Relaxed point defects in Ti4GeSi3 (P21/m)

Each is one defect in a periodic cell, named by the atoms that it adds and removes. Nearby atoms may have rearranged, and its site needn't be the most stable one. Unless it was free, the lattice is the bulk crystal's, which may come from another functional.

Os in place of one Ti atom (Ge12OsSi36Ti47), relaxed in r2SCAN:
96
Lattice="10.0357 0 -0.004 0 10.948 0 10.0258 21.896 13.1292" pbc="T T T"
Si 3.229 0.913 0.296
Si 8.243 0.913 0.282
Si 3.225 4.563 0.291
Si 8.243 4.564 0.286
Si 3.225 8.212 0.291
Si 8.244 8.211 0.285
Ti 5.647 4.559 1.109
Ti 10.666 4.562 1.101
Ti 5.647 8.216 1.109
Ti 10.665 8.213 1.101
Ti 5.651 11.861 1.11
Ti 10.666 11.861 1.089
Ti 3.186 6.388 2.096
Ti 8.198 6.388 2.094
Ti 3.181 10.036 2.101
Ti 8.197 10.037 2.096
Ti 3.181 13.687 2.1
Ti 8.197 13.685 2.096
Ge 5.786 6.388 2.978
Ge 10.816 6.389 2.978
Ge 5.784 10.041 2.984
Ge 10.805 10.04 2.964
Ge 5.784 13.682 2.983
Ge 10.805 13.683 2.962
Si 4.241 8.217 3.601
Si 9.264 8.209 3.577
Si 4.233 11.862 3.596
Si 9.264 11.862 3.58
Si 4.242 15.506 3.6
Si 9.264 15.516 3.575
Ti 6.885 8.219 4.49
Ti 11.888 8.231 4.5
Ti 6.896 11.862 4.497
Ti 11.875 11.862 4.508
Ti 6.885 15.505 4.489
Ti 11.888 15.494 4.496
Ti 9.38 10.024 5.404
Ti 4.341 10.051 5.444
Ti 4.344 13.671 5.444
Ti 9.382 13.702 5.403
Ti 4.371 17.334 5.43
Ti 9.386 17.336 5.416
Si 6.808 13.672 6.291
Si 11.805 13.687 6.321
Si 6.794 17.336 6.288
Si 11.817 17.335 6.282
Si 6.806 21.001 6.292
Si 11.796 20.99 6.333
Si 8.247 15.515 6.844
Si 13.258 15.512 6.85
Si 8.248 19.158 6.844
Si 13.255 19.159 6.848
Si 8.317 11.863 6.862
Si 13.265 11.862 6.871
Os 10.706 22.828 7.627
Ti 10.667 15.527 7.708
Ti 15.694 15.502 7.701
Ti 10.667 19.135 7.708
Ti 15.694 19.169 7.7
Ti 15.707 22.811 7.714
Ti 8.17 17.337 8.647
Ti 13.183 17.336 8.646
Ti 8.172 20.98 8.645
Ti 8.17 24.641 8.647
Ti 13.195 20.971 8.655
Ti 13.194 24.647 8.656
Si 10.806 17.334 9.548
Si 15.822 17.336 9.532
Si 10.786 21.019 9.466
Si 15.82 20.98 9.539
Si 10.787 24.602 9.478
Si 15.819 24.639 9.54
Ge 9.275 19.162 10.153
Ge 14.284 19.155 10.161
Ge 9.24 22.809 10.177
Ge 14.284 22.809 10.158
Ge 9.273 26.457 10.154
Ge 14.283 26.464 10.161
Ti 11.868 19.175 11.021
Ti 16.899 19.161 11.019
Ti 11.879 22.807 11.013
Ti 16.872 22.81 11.027
Ti 11.869 26.443 11.021
Ti 16.898 26.458 11.02
Ti 9.413 20.986 12.011
Ti 14.422 20.987 12.024
Ti 9.412 24.633 12.01
Ti 14.422 24.632 12.024
Ti 9.402 28.282 12.022
Ti 14.415 28.283 12.022
Si 11.83 24.63 12.831
Si 16.845 24.635 12.833
Si 11.826 28.284 12.83
Si 16.839 28.283 12.832
Si 11.83 31.936 12.83
Si 16.845 31.931 12.833

Os in place of one Ge atom (Ge11OsSi36Ti48), relaxed in r2SCAN:
96
Lattice="10.0357 0 -0.004 0 10.948 0 10.0258 21.896 13.1292" pbc="T T T"
Si 3.233 0.912 0.29
Si 8.247 0.912 0.293
Si 3.229 4.554 0.289
Si 8.242 4.563 0.293
Si 3.229 8.219 0.289
Si 8.242 8.21 0.293
Ti 5.643 4.559 1.117
Ti 10.667 4.564 1.104
Ti 5.643 8.214 1.117
Ti 10.667 8.209 1.104
Ti 5.656 11.86 1.129
Ti 10.665 11.86 1.104
Ti 3.18 6.386 2.102
Ti 8.198 6.386 2.099
Ti 3.182 10.04 2.107
Ti 8.196 10.038 2.1
Ti 3.182 13.681 2.107
Ti 8.196 13.682 2.1
Ge 5.78 6.386 2.972
Ge 10.803 6.386 2.971
Ge 5.783 10.034 2.98
Ge 10.802 10.037 2.967
Ge 5.783 13.687 2.98
Ge 10.802 13.684 2.967
Si 4.241 8.212 3.591
Si 9.261 8.211 3.585
Si 4.246 11.86 3.598
Si 9.259 11.86 3.592
Si 4.241 15.508 3.591
Si 9.261 15.51 3.585
Ti 6.877 8.206 4.48
Ti 11.892 8.215 4.479
Ti 6.874 11.86 4.484
Ti 11.896 11.86 4.478
Ti 6.877 15.515 4.48
Ti 11.892 15.506 4.479
Ti 4.365 10.04 5.428
Ti 9.388 10.033 5.414
Ti 4.365 13.681 5.428
Ti 9.388 13.688 5.414
Ti 4.366 17.334 5.41
Ti 9.381 17.334 5.414
Si 6.797 13.692 6.28
Si 11.813 13.68 6.284
Si 6.79 17.334 6.283
Si 11.809 17.334 6.274
Si 6.797 20.977 6.28
Si 11.813 20.988 6.284
Si 8.252 11.86 6.841
Si 8.241 15.511 6.843
Si 13.259 15.515 6.837
Si 8.241 19.158 6.843
Si 13.259 19.153 6.837
Si 13.258 11.86 6.864
Ti 10.667 15.515 7.696
Ti 15.686 15.519 7.706
Ti 15.686 19.15 7.706
Ti 10.667 19.154 7.696
Ti 10.669 22.808 7.697
Ti 15.719 22.808 7.703
Ti 8.163 17.334 8.645
Ti 13.176 17.334 8.646
Ti 8.159 20.985 8.646
Ti 8.159 24.631 8.646
Ti 13.196 20.961 8.675
Ti 13.196 24.655 8.675
Si 10.797 17.334 9.537
Si 15.819 17.334 9.543
Si 10.787 20.975 9.535
Si 10.787 24.642 9.535
Si 15.799 20.989 9.553
Si 15.799 24.627 9.553
Ge 9.259 22.808 10.147
Os 14.254 22.808 10.071
Ge 14.281 19.126 10.159
Ge 9.251 19.154 10.16
Ge 9.251 26.462 10.16
Ge 14.281 26.49 10.159
Ti 11.863 19.15 11.035
Ti 16.878 19.156 11.035
Ti 11.941 22.808 10.973
Ti 16.883 22.808 11.025
Ti 11.863 26.466 11.035
Ti 16.878 26.461 11.035
Ti 9.397 20.981 12.029
Ti 14.427 21.017 11.96
Ti 9.397 24.636 12.029
Ti 14.427 24.6 11.96
Ti 9.406 28.282 12.029
Ti 14.424 28.282 12.026
Si 11.826 24.633 12.838
Si 16.844 24.632 12.836
Si 11.831 28.282 12.847
Si 16.838 28.282 12.843
Si 11.826 31.932 12.838
Si 16.844 31.933 12.836

Os in place of one Si atom (Ge12OsSi35Ti48), relaxed in r2SCAN:
96
Lattice="10.0357 0 -0.004 0 10.948 0 10.0258 21.896 13.1292" pbc="T T T"
Si 3.224 0.914 0.306
Si 8.243 0.914 0.295
Si 3.224 4.56 0.294
Si 8.242 4.562 0.29
Si 3.224 8.215 0.294
Si 8.242 8.213 0.29
Ti 5.651 4.557 1.101
Ti 10.664 4.567 1.095
Ti 5.651 8.218 1.101
Ti 10.664 8.208 1.095
Ti 5.648 11.862 1.105
Ti 10.663 11.862 1.101
Ti 3.177 6.388 2.086
Ti 8.205 6.388 2.091
Ti 3.182 10.046 2.114
Ti 8.19 10.036 2.098
Ti 3.182 13.677 2.113
Ti 8.19 13.688 2.098
Ge 5.796 6.388 2.958
Ge 10.807 6.388 2.959
Ge 5.777 10.046 2.979
Ge 10.799 10.025 2.958
Ge 5.777 13.677 2.979
Ge 10.799 13.699 2.958
Si 4.248 8.192 3.563
Si 9.269 8.209 3.585
Si 9.256 11.862 3.583
Si 4.248 15.532 3.563
Si 9.269 15.515 3.585
Si 4.23 11.862 3.669
Ti 6.887 8.207 4.472
Ti 11.911 8.194 4.472
Ti 6.89 11.862 4.479
Ti 11.84 11.862 4.467
Ti 6.887 15.516 4.472
Ti 11.911 15.53 4.472
Ti 4.373 9.939 5.43
Ti 9.381 10.038 5.412
Ti 9.381 13.686 5.412
Ti 4.373 13.785 5.43
Ti 4.372 17.336 5.418
Ti 9.386 17.336 5.415
Si 6.812 13.695 6.289
Si 11.812 13.706 6.277
Si 6.8 17.336 6.284
Si 11.807 17.336 6.288
Si 6.812 20.977 6.289
Si 11.811 20.966 6.277
Os 13.361 11.862 6.701
Si 8.258 11.862 6.837
Si 8.258 15.518 6.846
Si 8.258 19.153 6.846
Si 13.259 15.546 6.862
Si 13.259 19.126 6.862
Ti 10.68 15.516 7.718
Ti 15.699 15.525 7.722
Ti 15.699 19.146 7.722
Ti 10.68 19.156 7.719
Ti 10.682 22.81 7.698
Ti 15.67 22.81 7.692
Ti 13.183 21.033 8.605
Ti 13.183 24.587 8.605
Ti 8.158 17.336 8.656
Ti 13.175 17.336 8.664
Ti 8.171 20.982 8.651
Ti 8.171 24.638 8.651
Si 10.801 20.988 9.537
Si 15.818 20.982 9.549
Si 10.8 24.632 9.537
Si 15.818 24.637 9.549
Si 10.801 17.336 9.551
Si 15.808 17.336 9.559
Ge 9.261 19.16 10.161
Ge 14.273 19.171 10.159
Ge 9.261 22.81 10.158
Ge 14.283 22.81 10.178
Ge 14.274 26.448 10.159
Ge 9.261 26.459 10.161
Ti 11.869 19.167 11.034
Ti 16.884 19.158 11.031
Ti 11.866 22.81 11.042
Ti 16.891 22.81 11.032
Ti 11.869 26.452 11.034
Ti 16.884 26.461 11.031
Ti 9.403 20.987 12.028
Ti 14.423 20.988 12.04
Ti 9.403 24.632 12.028
Ti 14.423 24.632 12.04
Ti 9.399 28.284 12.024
Ti 14.42 28.284 12.03
Si 11.828 24.633 12.844
Si 16.845 24.633 12.836
Si 11.829 28.284 12.831
Si 16.842 28.284 12.837
Si 11.828 31.935 12.844
Si 16.845 31.935 12.836
